Relaxed crystal structures

Sr2SnWO6 (P63/mcm), relaxed in r2SCAN:
{"group": "P6_3/mcm", "cell": {"a": 6.033, "c": 12.365}, "sites": [["Sr", "4d", "1/3", "2/3", 0], ["Sn", "2a", 0, 0, 0.25], ["W", "2b", 0, 0, 0], ["O", "12k", 0.2614, 0, 0.0903]]}

Sr2SnWO6 (P21/c), relaxed in r2SCAN:
{"group": "P2_1/n", "cell": {"a": 5.784, "b": 6.084, "c": 8.305, "beta": 89.72}, "sites": [["Sr", "4e", 0.986, 0.0523, 0.2455], ["Sn", "2c", 0.5, 0, 0.5], ["W", "2b", 0.5, 0, 0], ["O", "4e", 0.1012, 0.4497, 0.2811], ["O", "4e", 0.6654, 0.2623, 0.066], ["O", "4e", 0.2266, 0.1722, 0.9586]]}

Sr2SnWO6 (Cmc21), relaxed in r2SCAN:
{"group": "Cmc2_1", "cell": {"a": 9.298, "b": 13.939, "c": 5.678}, "sites": [["Sr", "8b", 0.2738, 0.1082, 0.75], ["Sn", "4a", 0, 0.0709, 0.2961], ["W", "4a", 0.5, 0.1744, 0.2901], ["O", "8b", 0.1443, 0.0149, 0.0345], ["O", "8b", 0.3415, 0.2368, 0.3735], ["O", "4a", 0.5, 0.0695, 0.4691], ["O", "4a", 0.5, 0.1439, -0.0151]]}

Sr2SnWO6 (P21), relaxed in r2SCAN:
{"group": "P2_1", "cell": {"a": 6.092, "b": 6.013, "c": 8.526, "beta": 99.3}, "sites": [["Sn", "2a", 0.6559, 0.075, 0.0323], ["Sr", "2a", 0.747, 1.0175, 0.5031], ["Sr", "2a", 0.1854, -0.0112, 0.2176], ["W", "2a", 0.2841, -0.0179, 0.7114], ["O", "2a", 0.6783, 0.4495, 0.043], ["O", "2a", 0.6605, 0.4463, 0.4926], ["O", "2a", 0.5535, 0.1523, 0.7673], ["O", "2a", 0.038, 0.7878, 0.6853], ["O", "2a", 1.0974, 0.2241, 0.6806], ["O", "2a", 0.4636, 0.6867, 0.7592]]}

Sr2SnWO6 (P-3), relaxed in r2SCAN:
{"group": "P-3", "cell": {"a": 5.622, "c": 11.254}, "sites": [["Sr", "2d", "1/3", "2/3", 0.0744], ["Sr", "2d", "1/3", "2/3", 0.7267], ["Sn", "2d", "1/3", "2/3", 0.4054], ["W", "2c", 0, 0, 0.1912], ["O", "6g", 0.1126, 0.3216, 0.8917], ["O", "6g", 0.1143, 0.3284, 0.2985]]}

Sr2SnWO6 (P-1), relaxed in r2SCAN:
{"group": "P-1", "cell": {"a": 6.253, "b": 5.888, "c": 8.516, "alpha": 90.46, "beta": 99.97, "gamma": 89.77}, "sites": [["W", "2i", 0.2625, 0.2516, 0.718], ["Sr", "2i", 0.8144, 0.7513, 0.7816], ["Sr", "2i", 0.7384, 0.2466, 0.489], ["Sn", "2i", 0.6282, 0.2506, 0.067], ["O", "2i", 0.472, 0.5171, 0.7604], ["O", "2i", 0.4771, 0.9912, 0.7732], ["O", "2i", 0.0475, 0.0296, 0.6795], ["O", "2i", 0.0437, 0.4694, 0.6754], ["O", "2i", 0.2993, 0.2646, 0.9519], ["O", "2i", 0.343, 0.2395, 0.5188]]}

Sr2SnWO6 (P-3), relaxed in r2SCAN:
{"group": "P-3", "cell": {"a": 5.624, "c": 41.402}, "sites": [["Sn", "1a", 0, 0, 0], ["Sn", "2d", "2/3", "1/3", 0.218], ["Sn", "2d", "1/3", "2/3", 0.4371], ["Sn", "2d", "1/3", "2/3", 0.5096], ["Sn", "1b", 0, 0, 0.5], ["Sr", "2d", "2/3", "1/3", 0.1284], ["Sr", "2c", 0, 0, 0.0896], ["Sr", "2d", "2/3", "1/3", 0.0289], ["Sr", "2c", 0, 0, 0.1891], ["Sr", "2d", "1/3", "2/3", 0.3467], ["Sr", "2d", "2/3", "1/3", 0.3071], ["Sr", "2d", "1/3", "2/3", 0.247], ["Sr", "2d", "2/3", "1/3", 0.4013], ["W", "2d", "1/3", "2/3", 0.0583], ["W", "2d", "1/3", "2/3", 0.1597], ["W", "2c", 0, 0, 0.2764], ["W", "2c", 0, 0, 0.3791], ["O", "6g", 0.4451, 0.9902, 0.0796], ["O", "6g", 0.2216, 0.3432, 0.1384], ["O", "6g", 0.4472, 0.9871, 0.1907], ["O", "6g", 0.2195, 0.3462, 0.0273], ["O", "6g", 0.1119, 0.3237, 0.2976], ["O", "6g", 0.8882, 0.6788, 0.3565], ["O", "6g", 0.1129, 0.3291, 0.4081], ["O", "6g", 0.8859, 0.6793, 0.2454]]}

Sr4Sn5W2O12 (P-1), no spin, relaxed in r2SCAN:
{"group": "P-1", "cell": {"a": 5.555, "b": 5.49, "c": 15.513, "alpha": 88.76, "beta": 84.08, "gamma": 119.04}, "sites": [["Sn", "1a", 0, 0, 0], ["Sn", "2i", 0.6155, 0.4402, 0.4142], ["Sn", "2i", 0.2909, 0.7795, 0.4086], ["Sr", "2i", 0.6329, 0.3075, 0.0794], ["Sr", "2i", 0.898, -0.0675, 0.2312], ["W", "2i", 0.2589, 0.6098, 0.1614], ["O", "2i", 0.1628, 0.3714, 0.0543], ["O", "2i", 0.6507, 0.8391, 0.092], ["O", "2i", 0.1728, 0.8611, 0.0865], ["O", "2i", 0.3669, 0.8554, 0.2456], ["O", "2i", 0.8968, 0.4121, 0.2062], ["O", "2i", 0.3594, 0.3715, 0.2056]]}

Sr4Sn5W2O12 (P1), no spin, relaxed in r2SCAN:
{"group": "P1", "cell": {"a": 5.592, "b": 5.572, "c": 15.431, "alpha": 99.47, "beta": 90.37, "gamma": 120.02}, "sites": [["Sr", "1a", 0.3333, 0.6667, 0.0577], ["Sr", "1a", 0.6318, 0.2649, 0.9475], ["Sr", "1a", 0.7129, 0.4228, 0.2085], ["Sr", "1a", 0.2489, 0.5022, 0.7966], ["W", "1a", 0.0265, 0.0516, 0.1451], ["W", "1a", -0.0634, -0.1252, 0.8601], ["Sn", "1a", 0.4127, 0.8127, 0.3052], ["Sn", "1a", 0.5564, 0.1096, 0.6999], ["Sn", "1a", 0.2887, -0.0401, 0.5018], ["Sn", "1a", -0.0346, 0.2956, 0.5432], ["Sn", "1a", 0.6334, 0.6248, 0.4628], ["O", "1a", 0.0695, 0.2385, 0.9204], ["O", "1a", 0.6327, 0.7093, 0.922], ["O", "1a", 0.1644, 0.7998, 0.9225], ["O", "1a", 0.8914, 0.6898, 0.0831], ["O", "1a", 0.331, 0.2254, 0.0844], ["O", "1a", 0.8011, 0.1319, 0.083], ["O", "1a", 0.1599, 0.4243, 0.2275], ["O", "1a", 0.7156, 0.883, 0.2225], ["O", "1a", 0.2621, 0.9821, 0.2253], ["O", "1a", 0.7915, 0.4918, 0.7829], ["O", "1a", 0.2396, 0.0353, 0.7798], ["O", "1a", 0.6955, -0.0685, 0.7772]]}

Sr2SnWO6 (R-3), relaxed in r2SCAN:
{"group": "R-3", "cell": {"a": 5.63, "c": 122.747}, "sites": [["Sn", "3a", 0, 0, 0], ["Sn", "6c", 0, 0, 0.4068], ["Sn", "6c", 0, 0, 0.8139], ["Sn", "6c", 0, 0, 0.8376], ["Sn", "3b", 0, 0, 0.5], ["Sr", "6c", 0, 0, 0.3766], ["Sr", "6c", 0, 0, 0.0302], ["Sr", "6c", 0, 0, 0.3431], ["Sr", "6c", 0, 0, 0.0637], ["Sr", "6c", 0, 0, 0.7835], ["Sr", "6c", 0, 0, 0.4369], ["Sr", "6c", 0, 0, 0.7499], ["Sr", "6c", 0, 0, 0.469], ["W", "6c", 0, 0, 0.6863], ["W", "6c", 0, 0, 0.7205], ["W", "6c", 0, 0, 0.0932], ["W", "6c", 0, 0, 0.1276], ["O", "18f", 0.5553, 0.0101, 0.0268], ["O", "18f", 0.7781, 0.6566, 0.0466], ["O", "18f", 0.553, 0.013, 0.0643], ["O", "18f", 0.7803, 0.6537, 0.0092], ["O", "18f", 0.8882, 0.6766, 0.1003], ["O", "18f", 0.1128, 0.3221, 0.1201], ["O", "18f", 0.8847, 0.673, 0.1376], ["O", "18f", 0.1139, 0.3206, 0.0827]]}

Sr2SnWO6 (P-62c), relaxed in r2SCAN:
{"group": "P-62c", "cell": {"a": 5.785, "c": 18.153}, "sites": [["Sr", "2a", 0, 0, 0], ["Sr", "4f", "2/3", "1/3", 0.1413], ["Sr", "2c", "1/3", "2/3", 0.25], ["Sn", "4f", "1/3", "2/3", 0.0607], ["W", "4e", 0, 0, 0.1853], ["O", "6g", 0.4333, 0, 0], ["O", "12i", 0.6649, 0.8926, 0.1271], ["O", "6h", 0.3365, 0.1077, 0.25]]}

Sr2SnWO6 (P21), relaxed in r2SCAN:
{"group": "P2_1", "cell": {"a": 6.076, "b": 5.94, "c": 8.221, "beta": 86.09}, "sites": [["Sr", "2a", 0.7006, 0.052, 0.9885], ["Sr", "2a", 0.7196, 0.9482, 0.5], ["Sn", "2a", 0.2145, -0.0085, 0.2615], ["W", "2a", 0.1981, -0.0148, 0.7471], ["O", "2a", 0.9267, 0.401, 0.0544], ["O", "2a", 0.6904, 0.5133, 0.4936], ["O", "2a", 0.3223, 0.2595, 0.7944], ["O", "2a", 0.0383, 0.7114, 0.6609], ["O", "2a", 0.9276, 0.1626, 0.7003], ["O", "2a", 0.4611, 0.8336, 0.7812]]}

Sr2SnWO6 (P21/c), relaxed in r2SCAN:
{"group": "P2_1/c", "cell": {"a": 6.136, "b": 5.953, "c": 17.113, "beta": 99.63}, "sites": [["W", "4e", 0.2177, 0.2449, 0.3949], ["Sn", "4e", 0.1535, 0.8409, 0.2653], ["Sr", "4e", 0.6844, 0.7505, 0.3579], ["Sr", "4e", 0.2432, 0.7587, 0.4985], ["O", "4e", 0.1783, 0.2171, 0.2714], ["O", "4e", 0.1653, 0.2255, 0.4969], ["O", "4e", 0.9527, 0.4236, 0.367], ["O", "4e", 0.0371, 0.9537, 0.3705], ["O", "4e", 0.458, 0.044, 0.4078], ["O", "4e", 0.4105, 0.4845, 0.4084]]}

Sr4Sn5W2O12 (R-3), no spin, relaxed in r2SCAN:
{"group": "R-3", "cell": {"a": 5.575, "c": 46.056}, "sites": [["W", "6c", 0, 0, 0.0468], ["Sr", "6c", 0, 0, 0.3514], ["Sr", "6c", 0, 0, 0.7345], ["Sn", "6c", 0, 0, 0.4328], ["Sn", "6c", 0, 0, 0.8201], ["Sn", "3b", 0, 0, 0.5], ["O", "18f", 0.884, 0.6758, 0.0266], ["O", "18f", 0.1159, 0.3287, 0.0732]]}

Sr2SnWO6 (P21), relaxed in r2SCAN+rVV10:
{"group": "P2_1", "cell": {"a": 6.076, "b": 5.969, "c": 8.487, "beta": 99.24}, "sites": [["Sn", "2a", 0.6571, 0.075, 0.0319], ["Sr", "2a", 0.7465, 0.0195, 0.5037], ["Sr", "2a", 0.1847, -0.0081, 0.2167], ["W", "2a", 0.2836, -0.0147, 0.7113], ["O", "2a", 0.6788, 0.4523, 0.0429], ["O", "2a", 0.661, 0.4506, 0.4936], ["O", "2a", 0.5543, 0.1559, 0.7672], ["O", "2a", 0.0371, 0.7899, 0.6848], ["O", "2a", 0.0965, 0.2291, 0.681], ["O", "2a", 0.4628, 0.6887, 0.7588]]}

Sr2SnWO6 (R-3), relaxed in r2SCAN+rVV10:
{"group": "R-3", "cell": {"a": 5.609, "c": 121.734}, "sites": [["Sn", "3a", 0, 0, 0], ["Sn", "6c", 0, 0, 0.407], ["Sn", "6c", 0, 0, 0.8145], ["Sn", "6c", 0, 0, 0.8383], ["Sn", "3b", 0, 0, 0.5], ["Sr", "6c", 0, 0, 0.3768], ["Sr", "6c", 0, 0, 0.0302], ["Sr", "6c", 0, 0, 0.3431], ["Sr", "6c", 0, 0, 0.0639], ["Sr", "6c", 0, 0, 0.784], ["Sr", "6c", 0, 0, 0.4371], ["Sr", "6c", 0, 0, 0.7502], ["Sr", "6c", 0, 0, 0.4695], ["W", "6c", 0, 0, 0.6865], ["W", "6c", 0, 0, 0.7206], ["W", "6c", 0, 0, 0.0936], ["W", "6c", 0, 0, 0.1279], ["O", "18f", 0.5529, 0.0083, 0.027], ["O", "18f", 0.7805, 0.6584, 0.0467], ["O", "18f", 0.5523, 0.0128, 0.0644], ["O", "18f", 0.7811, 0.6538, 0.0093], ["O", "18f", 0.8857, 0.6748, 0.1007], ["O", "18f", 0.1157, 0.3238, 0.1204], ["O", "18f", 0.8822, 0.6729, 0.138], ["O", "18f", 0.1147, 0.3207, 0.083]]}

Sr2SnWO6 (P1), relaxed in r2SCAN:
{"group": "P1", "cell": {"a": 6.006, "b": 6.265, "c": 8.35, "alpha": 95.04, "beta": 89.56, "gamma": 89.78}, "sites": [["Sn", "1a", 0.95, 0.1, 0.235], ["Sn", "1a", -0.0784, 1.079, 0.7903], ["Sr", "1a", 0.4692, 0.4102, 0.2907], ["Sr", "1a", 0.4886, 0.4923, 0.7517], ["Sr", "1a", 0.466, -0.0357, 0.5002], ["Sr", "1a", -0.0007, 0.5687, 0.0181], ["W", "1a", 0.484, 0.0143, -0.0166], ["W", "1a", -0.0168, 0.4813, 0.5166], ["O", "1a", 0.0449, 0.4382, 0.2807], ["O", "1a", 0.9136, 0.4274, 0.7318], ["O", "1a", 0.4934, 1.0076, 0.2037], ["O", "1a", 0.5727, 0.1008, 0.7664], ["O", "1a", 0.7896, 0.2213, 0.0334], ["O", "1a", 0.2714, 0.8221, 0.9248], ["O", "1a", 0.7102, 0.6329, 0.4985], ["O", "1a", 0.2377, 0.2897, 0.5252], ["O", "1a", 0.3327, 0.2842, 0.9983], ["O", "1a", 0.7089, 0.8034, -0.0611], ["O", "1a", 0.1706, 0.7042, 0.5442], ["O", "1a", 0.7749, 0.2191, 0.4393]]}

Sr2SnWO6 (P-1), relaxed in r2SCAN:
{"group": "P-1", "cell": {"a": 5.711, "b": 7.065, "c": 14.938, "alpha": 84.01, "beta": 89.25, "gamma": 88.9}, "sites": [["Sr", "2i", 0.0031, 0.2584, 0.0264], ["Sr", "2i", 0.005, 0.4713, 0.2504], ["Sr", "2i", 0.4968, 0.847, 0.1245], ["Sr", "2i", 0.495, 0.6397, 0.3816], ["Sn", "2i", -0.0004, 0.2766, 0.4942], ["Sn", "2i", 0.4436, 0.8579, 0.6398], ["W", "2i", 0.0073, 0.0306, 0.7727], ["W", "2i", 0.4922, 0.3427, 0.1363], ["O", "2i", 0.0087, 0.9185, 0.1044], ["O", "2i", 0.0822, 0.5202, 0.4104], ["O", "2i", 0.0806, 0.8811, 0.6751], ["O", "2i", 0.2058, 0.1809, 0.1865], ["O", "2i", 0.2297, 0.2139, 0.7407], ["O", "2i", 0.2329, 0.8094, 0.2637], ["O", "2i", 0.2638, 0.529, 0.1078], ["O", "2i", 0.2632, 0.4998, 0.8971], ["O", "2i", 0.2914, 0.8639, 0.8261], ["O", "2i", 0.351, 0.6841, 0.5427], ["O", "2i", 0.4535, 0.212, 0.0357], ["O", "2i", 0.4929, 0.6068, 0.733]]}

Sr2SnWO6 (P-1), relaxed in r2SCAN+rVV10:
{"group": "P-1", "cell": {"a": 5.675, "b": 7.024, "c": 14.862, "alpha": 83.89, "beta": 89.3, "gamma": 88.96}, "sites": [["Sr", "2i", 0.0025, 0.2593, 0.0258], ["Sr", "2i", 0.0044, 0.4717, 0.2502], ["Sr", "2i", 0.4977, 0.8498, 0.1243], ["Sr", "2i", 0.4971, 0.6393, 0.3822], ["Sn", "2i", 0.0011, 0.2745, 0.4944], ["Sn", "2i", 0.4447, 0.8593, 0.6397], ["W", "2i", 0.0052, 0.0303, 0.7719], ["W", "2i", 0.4935, 0.3454, 0.1361], ["O", "2i", 0.0115, 0.9189, 0.1045], ["O", "2i", 0.0811, 0.5203, 0.4102], ["O", "2i", 0.0776, 0.881, 0.6735], ["O", "2i", 0.2111, 0.1811, 0.1874], ["O", "2i", 0.2303, 0.2134, 0.7402], ["O", "2i", 0.2354, 0.8073, 0.2642], ["O", "2i", 0.2626, 0.5309, 0.1066], ["O", "2i", 0.2616, 0.4945, 0.8979], ["O", "2i", 0.2851, 0.8604, 0.8259], ["O", "2i", 0.352, 0.6862, 0.5419], ["O", "2i", 0.4568, 0.2115, 0.0358], ["O", "2i", 0.4901, 0.6047, 0.733]]}
